Relaxed structures from a DFT study of As on Ga's site in GaN (P63mc)

They can include metastable forms and reference structures, such as a clean host or a free molecule. Learned potentials proposed many of the starting structures, and made any amorphous part.

A periodic cell (AsGa77N78), relaxed in r2SCAN:
156
Lattice="11.1433 -2.7573 5.1844 -1.5919 -8.2718 10.3687 6.3676 -5.5145 -10.3687" pbc="T T T"
N 7.962 -6.553 -8.308
Ga 6.35 -7.377 -7.734
N 6.349 -7.362 -5.789
N 9.568 -7.366 -5.79
N 12.745 -7.357 -5.826
N 4.756 -4.604 -5.787
Ga 6.365 -9.196 -5.183
Ga 4.766 -6.438 -5.166
Ga 7.959 -6.414 -5.22
Ga 11.153 -6.444 -5.17
N 6.369 -9.203 -3.229
N 9.537 -9.215 -3.225
N 12.727 -9.197 -3.229
N 15.918 -9.19 -3.22
N 4.77 -6.434 -3.217
N 7.953 -6.437 -3.245
N 11.133 -6.448 -3.222
N 3.172 -3.654 -3.224
N 6.364 -3.675 -3.245
Ga 4.79 -10.115 -2.587
Ga 7.949 -10.115 -2.582
Ga 11.139 -10.114 -2.586
Ga 14.324 -10.109 -2.591
Ga 6.369 -7.352 -2.597
Ga 9.536 -7.359 -2.6
Ga 12.723 -7.357 -2.588
Ga 4.776 -4.587 -2.6
Ga 7.953 -4.599 -2.609
Ga 15.886 -7.353 -2.548
N 11.133 -4.597 -0.663
N 4.781 -10.127 -0.642
N 7.961 -10.126 -0.637
N 11.141 -10.111 -0.634
N 14.321 -10.114 -0.635
N 3.187 -7.355 -0.641
N 6.37 -7.363 -0.641
N 9.547 -7.354 -0.643
N 12.731 -7.353 -0.634
N 4.777 -4.593 -0.645
N 7.956 -4.597 -0.648
N 3.172 -1.827 -0.639
Ga 14.326 -11.952 -0.005
Ga 11.143 -11.95 0.006
Ga 3.191 -9.193 -0.001
Ga 6.37 -9.203 0.01
Ga 9.55 -9.189 0.003
Ga 12.733 -9.192 0.003
Ga 4.781 -6.434 -0.008
Ga 7.957 -6.434 -0.004
Ga 11.139 -6.431 -0.011
Ga 14.319 -6.43 0.007
Ga 3.189 -3.673 -0.002
Ga 6.367 -3.675 -0.005
Ga 9.546 -3.68 -0.017
Ga 4.748 -11.932 0.109
Ga 7.992 -11.93 0.112
Ga 1.594 -0.951 0.11
N 6.371 -12.865 0.176
N 3.178 -9.174 1.947
N 1.594 -6.424 1.94
N 4.786 -6.436 1.945
N 11.157 -6.407 1.946
N 3.202 -3.691 1.949
N 6.376 -3.676 1.95
N 9.559 -3.673 1.942
N 9.559 -14.705 1.964
N 11.173 -11.951 1.957
N 14.348 -11.964 1.951
N 6.371 -9.193 1.963
N 9.567 -9.164 1.955
N 12.741 -9.189 1.956
N 7.964 -6.427 1.95
N 4.672 -11.889 2.06
N 8.068 -11.887 2.062
Ga 6.369 -12.866 2.383
Ga 9.589 -12.868 2.635
Ga 12.752 -12.871 2.594
Ga 4.762 -10.081 2.633
Ga 7.98 -10.078 2.633
Ga 11.146 -10.109 2.591
Ga 14.33 -10.116 2.595
Ga 6.374 -7.353 2.59
Ga 3.186 -7.344 2.573
Ga 9.562 -7.333 2.589
Ga 12.736 -7.349 2.593
Ga 1.591 -4.582 2.572
Ga 4.786 -4.603 2.589
Ga 7.964 -4.592 2.592
Ga 11.143 -4.58 2.592
Ga 3.205 -1.866 2.634
Ga 6.378 -1.839 2.59
N 14.346 -15.618 4.539
N 6.365 -12.868 4.481
N 12.745 -12.871 4.546
N 1.598 -10.112 4.53
N 11.145 -10.109 4.545
N 3.187 -7.352 4.528
N 6.368 -7.343 4.545
N 9.555 -7.342 4.541
N 12.737 -7.347 4.544
N 1.59 -4.586 4.528
N 4.78 -4.597 4.545
N 7.971 -4.587 4.545
N 11.159 -4.581 4.538
N 9.569 -12.88 4.577
N 4.774 -10.089 4.578
N 7.958 -10.089 4.575
Ga 4.793 -11.958 5.15
Ga 7.939 -11.96 5.141
Ga 1.588 -6.432 5.1
Ga 12.741 -14.711 5.185
Ga 11.151 -11.951 5.185
Ga 3.179 -9.186 5.186
Ga 6.366 -9.179 5.198
Ga 9.553 -9.183 5.182
Ga 12.739 -9.187 5.173
Ga 4.774 -6.433 5.179
Ga 7.96 -6.427 5.18
Ga 11.144 -6.425 5.181
Ga 3.185 -3.684 5.19
Ga 6.372 -3.678 5.185
Ga 9.565 -3.668 5.195
N 12.712 -14.714 7.136
N 7.948 -11.955 7.113
N 11.144 -11.955 7.134
N 3.171 -9.184 7.141
N 6.356 -9.184 7.147
N 9.542 -9.192 7.131
N 1.541 -6.462 7.056
N 4.751 -6.436 7.137
N 7.945 -6.432 7.134
N 11.127 -6.444 7.13
Ga 9.537 -12.872 7.748
Ga 7.947 -10.122 7.748
Ga 11.143 -10.108 7.729
Ga 12.742 -12.873 7.759
Ga 1.591 -10.097 7.784
Ga 4.769 -10.115 7.772
As -0.002 -7.353 7.805
Ga 3.175 -7.359 7.784
Ga 6.357 -7.351 7.778
Ga 9.541 -7.353 7.76
N 4.767 -10.106 9.729
N 7.95 -10.118 9.706
N 11.142 -10.109 9.674
N 6.365 -7.353 9.729
N 3.172 -7.344 9.73
N 9.549 -7.349 9.713
Ga 11.141 -11.947 10.279
Ga 9.548 -9.195 10.28
Ga 3.174 -9.184 10.379
Ga 6.365 -9.193 10.358
N 11.143 -11.89 12.234
N 9.599 -9.22 12.235
N 6.392 -9.195 12.316
Ga 7.968 -10.119 12.961
